Relaxed point defects in Nb2O5 (C2/c)

Each is one defect in a periodic cell, named by the atoms that it adds and removes. Nearby atoms may have rearranged, and its site needn't be the most stable one. Unless it was free, the lattice is the bulk crystal's, which may come from another functional.

One interstitial P atom (Nb20O50P, charge -1), loosely relaxed in r2SCAN:
71
Lattice="6.3972 -7.3395 0.0292 -7.8236 -2.4465 5.3641 -4.9709 -7.3395 -5.4226" pbc="T T T"
Nb -0.699 -13.51 -4.061
Nb -3.581 -11.048 -4.103
O -5.34 -6.898 -4.09
Nb -3.559 -6.132 -4.075
O -1.779 -15.001 -3.395
O -1.762 -10.211 -3.397
O 2.03 -11.944 -2.887
O -4.248 -9.544 -2.928
O -0.729 -12.519 -2.516
O -7.107 -10.031 -2.5
O -0.768 -7.644 -2.499
O -3.275 -11.876 -2.039
O 3.135 -9.436 -1.986
O -3.246 -6.976 -2.003
O -5.957 -7.74 -1.604
Nb -4.328 -13.389 -1.431
O -6.101 -12.635 -1.36
Nb -1.447 -10.988 -1.356
Nb 2.121 -10.969 -1.358
Nb -4.248 -8.514 -1.396
Nb -7.809 -8.379 -1.448
O 0.38 -5.4 -1.374
O 0.328 -10.241 -1.326
Nb -1.436 -6.051 -1.345
Nb 2.196 -6.102 -1.274
O -2.568 -14.235 -0.79
O -8.876 -11.893 -0.693
O -2.456 -9.439 -0.708
O 3.972 -7.004 -0.655
O -2.453 -4.511 -0.686
O -5.007 -14.964 -0.237
O -5.022 -10.041 -0.188
O 1.413 -7.632 -0.152
O -4.933 -5.176 -0.24
O 1.4 -2.737 -0.218
O -7.976 -9.603 0.144
O -7.813 -14.391 0.183
O -1.485 -11.959 0.176
O -1.428 -7.058 0.181
O -1.415 -2.137 0.214
O -4.025 -12.619 0.653
O -10.412 -10.179 0.687
O -3.932 -7.709 0.653
O 2.447 -5.256 0.706
O -3.953 -2.802 0.698
P -7.149 -8.247 0.902
Nb -8.601 -6.213 1.226
O -6.779 -11.765 1.347
Nb -4.976 -11.074 1.323
O -0.389 -9.35 1.33
Nb -2.176 -8.6 1.336
Nb -4.815 -6.064 1.349
O -0.381 -4.455 1.333
Nb -8.594 -11.12 1.357
Nb 1.381 -8.627 1.376
Nb -2.127 -3.624 1.36
O -6.653 -6.436 1.509
O -3.166 -10.166 1.983
O -9.724 -7.697 2.041
O -3.098 -5.221 2.026
O 0.624 -7.052 2.471
O -5.538 -4.472 2.497
O -5.63 -9.589 2.591
O -2.148 -7.615 2.876
O -8.613 -5.23 2.875
O -4.643 -6.981 3.376
O -4.68 -2.004 3.398
Nb -2.812 -11.052 3.982
O -1.074 -10.236 4.013
Nb -5.66 -3.564 4.05
Nb -2.878 -6.08 4.067

One interstitial P atom (Nb20O50P, charge +1), loosely relaxed in r2SCAN:
71
Lattice="6.3972 -7.3395 0.0292 -7.8236 -2.4465 5.3641 -4.9709 -7.3395 -5.4226" pbc="T T T"
P -4.809 -8.586 -4.572
O -5.293 -7.125 -4.081
Nb -0.741 -13.474 -4.038
Nb -3.496 -11.22 -4.001
Nb -3.474 -5.938 -3.998
O -1.743 -15.043 -3.39
O -1.814 -10.134 -3.356
O -4.401 -9.296 -3.239
O 2.062 -11.899 -2.885
O -7.096 -10.048 -2.564
O -0.737 -12.491 -2.51
O -0.706 -7.59 -2.469
O -3.272 -11.826 -1.998
O 3.119 -9.411 -2.026
O -3.256 -6.932 -2.021
Nb -4.275 -13.423 -1.353
Nb -1.441 -10.893 -1.353
O 0.333 -10.174 -1.351
Nb -7.903 -8.587 -1.367
O -6.061 -7.784 -1.431
Nb 2.171 -6.137 -1.373
Nb -1.377 -6.003 -1.376
O -6.046 -12.692 -1.337
Nb 2.098 -10.957 -1.284
O 0.395 -5.335 -1.324
Nb -4.296 -8.311 -1.122
O -2.461 -14.301 -0.671
O -8.872 -11.871 -0.666
O -2.481 -9.369 -0.735
O 3.945 -6.991 -0.689
O -2.401 -4.446 -0.699
O -4.993 -10.086 -0.354
O -5.006 -14.988 -0.265
O 1.419 -7.637 -0.181
O 1.499 -2.906 -0.156
O -4.952 -5.068 -0.115
O -7.777 -14.455 0.186
O -1.435 -11.897 0.193
O -7.753 -9.502 0.185
O -1.439 -6.983 0.191
O -1.133 -1.932 0.264
O -4.001 -7.637 0.649
O -3.97 -12.589 0.671
O -10.19 -10.004 0.714
O 2.481 -5.37 0.718
O -3.844 -2.735 0.662
Nb -5.049 -11.056 1.204
O -6.788 -11.804 1.283
O -0.354 -9.3 1.324
Nb -2.081 -8.487 1.311
O -6.741 -6.882 1.333
Nb -8.489 -6.114 1.256
Nb -8.566 -11.036 1.357
Nb 1.446 -8.581 1.386
O -0.359 -4.419 1.36
Nb -2.177 -3.74 1.354
Nb -5.082 -5.923 1.542
O -3.219 -10.092 1.876
O -9.543 -7.636 1.999
O -3.132 -5.236 2.068
O -5.691 -9.524 2.431
O 0.721 -7.026 2.503
O -5.736 -4.549 2.63
O -2.145 -7.575 2.867
O -8.536 -5.184 2.86
O -4.644 -6.996 3.397
O -4.695 -2.075 3.455
Nb -2.958 -10.877 3.676
O -1.208 -10.148 3.827
Nb -2.883 -6.037 4.109
Nb -5.858 -3.531 4.336

One interstitial P atom (Nb20O50P, charge +3), loosely relaxed in r2SCAN:
71
Lattice="6.3972 -7.3395 0.0292 -7.8236 -2.4465 5.3641 -4.9709 -7.3395 -5.4226" pbc="T T T"
O -2.882 -7.795 -4.557
P -4.291 -8.709 -4.469
Nb -0.643 -13.513 -4.044
Nb -3.456 -11.358 -3.868
O -5.248 -6.812 -3.915
Nb -3.51 -5.834 -3.914
O -1.696 -15.051 -3.381
O -1.748 -10.186 -3.358
O -4.215 -9.374 -2.988
O 2.066 -11.79 -2.874
O -0.761 -12.489 -2.522
O -7.107 -10.051 -2.534
O -0.749 -7.615 -2.51
O -3.27 -11.834 -1.963
O 3.147 -9.407 -2.02
O -3.245 -6.927 -1.971
O -6.055 -12.694 -1.356
Nb -7.813 -8.511 -1.364
Nb 2.174 -6.103 -1.426
Nb -4.298 -13.472 -1.318
Nb -1.363 -10.935 -1.337
O 0.38 -10.173 -1.274
O -6.016 -7.831 -1.317
Nb -1.372 -6.067 -1.306
O 0.402 -5.347 -1.323
Nb 2.165 -10.883 -1.228
Nb -4.196 -8.42 -1.2
O -2.44 -14.304 -0.716
O -8.949 -11.879 -0.707
O -2.423 -9.414 -0.677
O 3.977 -6.954 -0.685
O -2.445 -4.537 -0.693
O -4.975 -15.013 -0.253
O -4.963 -10.109 -0.295
O 1.449 -7.639 -0.249
O -4.972 -5.179 -0.23
O 1.353 -2.621 0.115
O -1.465 -2.174 0.137
O -7.822 -14.391 0.173
O -1.399 -11.936 0.198
O -8.036 -9.53 0.158
O -1.394 -7.065 0.225
O -3.947 -12.625 0.674
O -3.922 -7.715 0.685
O 2.464 -5.338 0.659
O -3.939 -2.793 0.693
O -6.769 -11.773 1.316
Nb -8.522 -11.09 1.348
Nb -4.956 -11.054 1.263
Nb 1.466 -8.513 1.334
O -6.724 -6.919 1.306
Nb -8.467 -6.121 1.286
Nb -4.96 -6.145 1.31
O -0.297 -9.324 1.428
Nb -2.06 -8.62 1.373
O -0.331 -4.424 1.379
Nb -2.141 -3.705 1.36
O -3.162 -10.152 1.954
O -9.524 -7.688 1.992
O -3.182 -5.235 2.007
O -5.684 -9.503 2.395
O -5.743 -4.617 2.425
O 0.752 -6.978 2.477
O -8.513 -5.178 2.832
O -2.135 -7.616 2.907
O -4.671 -2.063 3.345
O -4.663 -6.962 3.361
Nb -5.585 -3.616 3.904
Nb -2.896 -10.964 3.955
Nb -2.864 -6.102 4.04
O -7.451 -3.018 4.105

One interstitial P atom (Nb20O50P, charge +5), loosely relaxed in r2SCAN:
71
Lattice="6.3972 -7.3395 0.0292 -7.8236 -2.4465 5.3641 -4.9709 -7.3395 -5.4226" pbc="T T T"
O -5.356 -6.868 -4.098
Nb -3.551 -6.175 -4.057
Nb -0.751 -13.553 -4.047
Nb -3.588 -11.11 -4.018
O -1.732 -15.079 -3.448
O -1.69 -10.242 -3.376
O 2.145 -11.967 -2.888
O -4.245 -9.509 -2.842
O -6.953 -10.04 -2.534
O -0.755 -7.676 -2.449
O -0.578 -12.769 -2.204
O -3.191 -11.867 -2.026
O 3.147 -9.449 -2.015
O -3.262 -6.985 -2.01
Nb -7.961 -8.79 -1.455
Nb -4.261 -13.391 -1.374
Nb 2.155 -10.953 -1.371
Nb -1.494 -10.736 -1.437
O 0.329 -10.254 -1.35
O 0.312 -5.332 -1.388
O -6.014 -12.687 -1.332
Nb -4.325 -8.477 -1.349
O -6.166 -7.558 -1.316
Nb -1.454 -6.122 -1.303
Nb 2.062 -6.099 -1.309
O -2.013 -14.212 -0.784
O -8.872 -11.88 -0.727
P -6.8 -6.1 -0.721
O -2.507 -9.371 -0.639
O 3.932 -6.942 -0.616
O -2.581 -4.6 -0.641
O -5.31 -5.427 -0.37
O -4.71 -14.947 -0.184
O -5.035 -9.99 -0.196
O 1.373 -7.636 -0.203
O 1.388 -2.761 -0.144
O -1.258 -12.11 -0.028
O -1.472 -2.169 0.147
O -7.84 -9.505 0.204
O -7.84 -14.369 0.273
O -1.436 -7.051 0.259
O -3.845 -12.547 0.666
O -10.358 -10.186 0.691
O -3.969 -7.663 0.698
O 2.444 -5.27 0.745
O -4.024 -2.868 0.689
O -6.777 -6.709 0.942
O -6.761 -11.772 1.31
Nb -8.548 -11.027 1.336
Nb -5.013 -11.003 1.33
Nb 1.355 -8.63 1.328
O -0.393 -4.481 1.331
Nb -2.109 -3.628 1.259
O -0.416 -9.346 1.356
Nb -2.164 -8.559 1.423
Nb -8.676 -6.133 1.442
Nb -4.801 -6.107 1.512
O -3.188 -10.141 2.038
O -9.552 -7.712 2.037
O -3.173 -5.208 2.001
O -5.706 -9.51 2.507
O 0.757 -7.085 2.549
O -5.756 -4.593 2.479
O -8.475 -5.145 2.918
O -2.185 -7.597 2.972
O -4.736 -6.959 3.335
O -4.704 -2.11 3.396
Nb -2.866 -10.873 4.014
O -1.094 -10.189 4.11
Nb -5.773 -3.734 4.092
Nb -2.83 -6.076 4.152

One interstitial P atom (Nb20O50P, atomic moments summing to 0.7 μB), loosely relaxed in r2SCAN:
71
Lattice="6.3972 -7.3395 0.0292 -7.8236 -2.4465 5.3641 -4.9709 -7.3395 -5.4226" pbc="T T T"
Nb -3.602 -11.062 -4.087
O -5.333 -6.899 -4.064
Nb -3.556 -6.136 -4.083
Nb -0.693 -13.488 -4.045
O -1.779 -14.994 -3.399
O -1.773 -10.229 -3.38
O 2.094 -11.94 -2.894
O -4.264 -9.538 -2.914
O -0.724 -12.52 -2.495
O -7.111 -10.007 -2.534
O -0.768 -7.655 -2.517
O -3.275 -11.868 -2.028
O 3.155 -9.425 -1.983
O -3.246 -6.97 -2.016
Nb -7.864 -8.368 -1.472
O -5.994 -7.761 -1.505
Nb -4.339 -13.381 -1.432
O -6.104 -12.62 -1.351
Nb 2.129 -10.957 -1.362
Nb -4.253 -8.508 -1.392
O 0.371 -5.392 -1.395
Nb -1.445 -10.978 -1.344
O 0.33 -10.236 -1.349
Nb -1.442 -6.06 -1.35
Nb 2.181 -6.072 -1.271
O -2.571 -14.221 -0.78
O -8.893 -11.911 -0.695
O -2.471 -9.437 -0.703
O -2.453 -4.518 -0.707
O 3.975 -6.99 -0.648
O -5.01 -14.951 -0.232
O -5.028 -10.024 -0.166
O 1.41 -7.62 -0.16
O -4.948 -5.153 -0.242
O 1.39 -2.724 -0.189
O -7.902 -9.681 0.079
O -7.808 -14.386 0.198
O -1.449 -11.952 0.192
O -1.436 -7.061 0.176
O -1.404 -2.147 0.19
O -3.992 -12.597 0.662
O -10.36 -10.158 0.674
O -3.952 -7.692 0.669
O 2.445 -5.253 0.712
O -3.953 -2.794 0.681
P -7.182 -8.402 0.891
Nb -8.595 -6.164 1.24
Nb -4.976 -11.067 1.337
O -0.392 -9.349 1.322
Nb -2.173 -8.596 1.342
Nb -4.816 -6.043 1.34
O -0.392 -4.469 1.337
O -6.775 -11.767 1.36
Nb -8.608 -11.169 1.364
Nb 1.375 -8.619 1.362
Nb -2.135 -3.621 1.351
O -6.641 -6.56 1.472
O -3.163 -10.155 1.988
O -9.646 -7.71 1.985
O -3.113 -5.209 2.033
O 0.628 -7.049 2.474
O -5.591 -4.497 2.49
O -5.617 -9.566 2.591
O -8.598 -5.207 2.836
O -2.142 -7.609 2.88
O -4.642 -6.972 3.383
O -4.691 -2.019 3.388
Nb -2.831 -10.996 4.006
O -1.075 -10.233 4.032
Nb -5.669 -3.589 4.049
Nb -2.874 -6.088 4.069

One interstitial P atom (Nb20O50P, charge +2, atomic moments summing to 0.9 μB), loosely relaxed in r2SCAN:
71
Lattice="6.3972 -7.3395 0.0292 -7.8236 -2.4465 5.3641 -4.9709 -7.3395 -5.4226" pbc="T T T"
P -4.807 -8.576 -4.578
O -5.276 -7.102 -4.094
Nb -0.75 -13.483 -4.026
Nb -3.492 -11.217 -4.005
Nb -3.443 -5.929 -3.988
O -1.737 -15.039 -3.393
O -1.804 -10.133 -3.356
O -4.394 -9.284 -3.247
O 2.061 -11.913 -2.869
O -7.101 -10.042 -2.566
O -0.736 -12.497 -2.51
O -0.702 -7.587 -2.464
O -3.268 -11.823 -2
O 3.121 -9.416 -2.04
O -3.25 -6.932 -2.014
Nb -4.272 -13.422 -1.358
Nb -1.447 -10.881 -1.351
Nb -7.909 -8.587 -1.36
O -6.067 -7.786 -1.438
Nb 2.166 -6.134 -1.386
Nb -1.378 -6.004 -1.358
O -6.046 -12.697 -1.339
Nb 2.107 -10.947 -1.285
O 0.336 -10.188 -1.347
O 0.395 -5.338 -1.313
Nb -4.301 -8.31 -1.132
O -2.459 -14.304 -0.672
O -8.872 -11.877 -0.663
O -2.485 -9.368 -0.732
O 3.938 -6.991 -0.697
O -2.4 -4.444 -0.694
O -4.999 -10.084 -0.363
O -4.995 -14.98 -0.253
O 1.416 -7.634 -0.183
O 1.505 -2.905 -0.158
O -4.949 -5.07 -0.108
O -7.776 -14.465 0.191
O -1.432 -11.895 0.193
O -7.764 -9.505 0.189
O -1.443 -6.978 0.21
O -1.135 -1.914 0.263
O -4.009 -7.636 0.643
O -3.968 -12.58 0.668
O -10.214 -10.038 0.71
O 2.478 -5.373 0.723
O -3.837 -2.727 0.655
Nb -5.054 -11.055 1.192
O -6.79 -11.819 1.282
O -0.358 -9.299 1.32
Nb -2.087 -8.488 1.319
O -6.744 -6.884 1.328
Nb -8.484 -6.096 1.258
Nb -8.554 -11.033 1.367
Nb 1.436 -8.582 1.376
O -0.355 -4.409 1.362
Nb -2.178 -3.744 1.361
Nb -5.081 -5.934 1.533
O -3.227 -10.095 1.879
O -9.528 -7.639 2.003
O -3.137 -5.23 2.07
O -5.699 -9.525 2.424
O 0.727 -7.029 2.503
O -5.744 -4.557 2.626
O -2.153 -7.575 2.873
O -8.541 -5.187 2.864
O -4.646 -6.99 3.395
O -4.696 -2.087 3.443
Nb -2.964 -10.87 3.684
O -1.209 -10.154 3.815
Nb -2.88 -6.044 4.123
Nb -5.856 -3.541 4.32

One interstitial P atom (Nb20O50P, charge +4, atomic moments summing to 0.9 μB), loosely relaxed in r2SCAN:
71
Lattice="6.3972 -7.3395 0.0292 -7.8236 -2.4465 5.3641 -4.9709 -7.3395 -5.4226" pbc="T T T"
P -4.577 -8.581 -4.683
O -2.951 -7.789 -4.583
Nb -0.665 -13.515 -4.063
O -5.212 -7.1 -4.098
Nb -3.428 -5.869 -3.963
Nb -3.508 -11.265 -3.94
O -1.731 -15.014 -3.397
O -1.794 -10.141 -3.365
O -4.395 -9.247 -3.158
O 1.964 -11.953 -2.901
O -0.754 -12.498 -2.56
O -7.139 -10.028 -2.511
O -0.775 -7.569 -2.509
O -3.302 -11.771 -2.019
O 3.137 -9.455 -2.021
O -3.263 -6.912 -1.954
Nb -4.277 -13.435 -1.358
Nb -1.403 -10.895 -1.382
Nb -7.838 -8.485 -1.368
Nb 2.146 -6.086 -1.422
O -6.057 -12.679 -1.341
Nb 2.128 -10.937 -1.302
O 0.362 -10.175 -1.317
Nb -4.243 -8.429 -1.311
O -6.038 -7.778 -1.334
Nb -1.384 -6.029 -1.29
O 0.387 -5.307 -1.317
O -2.45 -14.257 -0.738
O -8.958 -11.893 -0.689
O -2.465 -9.39 -0.725
O 3.937 -6.943 -0.687
O -2.398 -4.447 -0.703
O -4.966 -14.973 -0.259
O -5 -10.084 -0.326
O 1.409 -7.601 -0.236
O -4.933 -5.114 -0.17
O 1.256 -2.541 0.086
O -7.782 -14.442 0.166
O -1.416 -11.896 0.165
O -8.1 -9.487 0.156
O -1.417 -7.039 0.23
O -1.1 -1.908 0.403
O -3.964 -7.696 0.631
O -3.848 -2.711 0.627
O -3.955 -12.587 0.672
O 2.48 -5.281 0.67
Nb -5 -11.029 1.233
O -6.818 -11.745 1.305
Nb -2.098 -8.591 1.342
Nb 1.432 -8.526 1.319
O -6.744 -6.876 1.28
Nb -4.964 -6.159 1.337
Nb -8.47 -6.034 1.276
Nb -8.562 -11.049 1.353
O -0.339 -9.33 1.42
O -0.359 -4.41 1.371
Nb -2.168 -3.664 1.368
O -3.227 -10.122 1.917
O -9.529 -7.653 1.975
O -3.156 -5.193 2.033
O -5.711 -9.498 2.405
O 0.731 -6.98 2.468
O -5.751 -4.598 2.46
O -2.152 -7.608 2.896
O -8.471 -5.128 2.854
O -4.665 -6.95 3.344
O -4.69 -2.042 3.333
Nb -2.963 -10.914 3.875
Nb -5.549 -3.62 3.948
Nb -2.836 -6.108 4.04
O -7.429 -3.056 4.476
